Relaxed surfaces of CsCuMo3O10 (P21/m)

Miller indices refer to the conventional cell with roughly a = 8.6 Å, b = 7.6 Å, c = 7.4 Å, beta = 113.1°. A slab's termination, or an adsorbate's site, needn't be the most stable one. Unless it was free, the lattice is the bulk crystal's, which may come from another functional.

A (100) slab (2 Cs, 2 Cu, 6 Mo and 20 O atoms), relaxed in r2SCAN+U with the first 10 atoms held:
30
Lattice="7.4982 0 0 0 7.5802 0 0 0 23.0339" pbc="T T F"
O 5.624 6.528 9.026
Mo 1.875 1.942 9.5
O 0.09 1.254 9.815
O 3.659 1.254 9.815
O 1.875 3.475 10.226
O 5.624 4.105 10.306
O 3.839 6.327 10.717
O 7.408 6.327 10.717
Mo 5.624 5.638 11.032
O 1.875 1.053 11.505
O 4.096 0.26 7.27
O 7.123 0.365 7.267
Cs 5.532 2.925 7.598
Cu 1.8 4.281 7.656
O 1.928 2.376 7.785
O 0.341 5.381 7.831
O 3.376 5.282 7.902
Mo 3.723 6.864 8.602
Mo 7.471 6.937 8.58
O 1.868 7.284 8.864
O 5.631 0.296 11.667
Mo 3.776 0.716 11.93
Mo 0.027 0.643 11.952
O 4.124 2.298 12.63
O 7.156 2.199 12.7
O 5.569 5.204 12.746
Cu 5.698 3.299 12.875
Cs 1.964 4.652 12.934
O 0.376 7.215 13.264
O 3.402 7.319 13.262

A (100) slab with CO added as an adsorbate (1 C, 2 Cs, 2 Cu, 6 Mo and 21 O atoms), relaxed in r2SCAN+U with the first 10 atoms held:
32
Lattice="7.4982 0 0 0 7.5802 0 0 0 23.0339" pbc="T T F"
O 4.096 0.26 7.271
O 7.123 0.365 7.268
Cs 5.532 2.925 7.6
Cu 1.8 4.281 7.657
O 1.928 2.376 7.786
O 0.341 5.381 7.832
O 3.376 5.282 7.904
Mo 3.723 6.864 8.603
Mo 7.471 6.937 8.581
O 1.868 7.284 8.865
O 5.62 6.629 9.036
Mo 1.88 1.878 9.491
O 0.099 1.241 9.771
O 3.655 1.219 9.795
O 5.67 4.164 10.157
O 1.885 3.36 10.336
O 3.849 6.297 10.748
O 7.409 6.343 10.761
Mo 5.634 5.63 11.011
O 1.875 0.86 11.494
O 5.624 0.269 11.633
Mo 0.002 0.683 11.942
Mo 3.791 0.715 11.93
O 4.126 2.33 12.502
O 7.118 2.295 12.502
O 5.622 5.067 12.676
Cs 1.913 4.78 12.875
O 3.48 7.392 13.333
O 0.268 7.366 13.356
Cu 5.646 3.247 13.478
C 5.63 3.037 15.253
O 5.619 2.896 16.381

A (100) slab with H2O added as an adsorbate (2 Cs, 2 Cu, 2 H, 6 Mo and 21 O atoms), relaxed in r2SCAN+U with the first 10 atoms held:
33
Lattice="7.4982 0 0 0 7.5802 0 0 0 23.0339" pbc="T T F"
O 4.096 0.26 7.271
O 7.123 0.365 7.268
Cs 5.532 2.925 7.6
Cu 1.8 4.281 7.657
O 1.928 2.376 7.786
O 0.341 5.381 7.832
O 3.376 5.282 7.904
Mo 3.723 6.864 8.603
Mo 7.471 6.937 8.581
O 1.868 7.284 8.865
O 5.622 6.63 9.053
Mo 1.877 1.863 9.498
O 0.107 1.201 9.783
O 3.66 1.211 9.792
O 5.632 4.153 10.151
O 1.869 3.323 10.38
O 3.835 6.3 10.742
O 7.417 6.286 10.765
Mo 5.612 5.633 11.002
O 1.902 0.796 11.491
O 5.654 0.199 11.685
Mo 3.819 0.642 11.929
Mo 0.089 0.478 11.983
O 4.151 2.279 12.476
O 7.197 2.073 12.636
Cu 5.793 3.222 12.736
O 5.535 5.102 12.689
Cs 2.068 4.524 13.146
O 0.373 7.136 13.378
O 3.463 7.373 13.363
H 2.583 1.187 14.644
H 1.107 1.419 14.84
O 1.953 1.874 14.899

A (100) slab (2 Cs, 2 Cu, 6 Mo and 20 O atoms), relaxed in r2SCAN+U with the first 10 atoms held:
30
Lattice="7.4982 0 0 0 7.5802 0 0 0 23.0339" pbc="T T F"
O 4.096 0.26 7.271
O 7.123 0.365 7.268
Cs 5.532 2.925 7.6
Cu 1.8 4.281 7.657
O 1.928 2.376 7.786
O 0.341 5.381 7.832
O 3.376 5.282 7.904
Mo 3.723 6.864 8.603
Mo 7.471 6.937 8.581
O 1.868 7.284 8.865
O 5.621 6.629 9.048
Mo 1.88 1.863 9.496
O 0.109 1.206 9.785
O 3.657 1.211 9.796
O 5.638 4.152 10.158
O 1.871 3.333 10.365
O 3.836 6.295 10.736
O 7.417 6.292 10.757
Mo 5.619 5.638 10.998
O 1.895 0.812 11.503
O 5.646 0.224 11.672
Mo 0.066 0.511 11.985
Mo 3.799 0.633 11.95
O 4.124 2.257 12.556
O 7.194 2.107 12.651
O 5.545 5.112 12.686
Cu 5.751 3.222 12.764
Cs 2.033 4.613 12.997
O 3.473 7.3 13.338
O 0.343 7.139 13.355
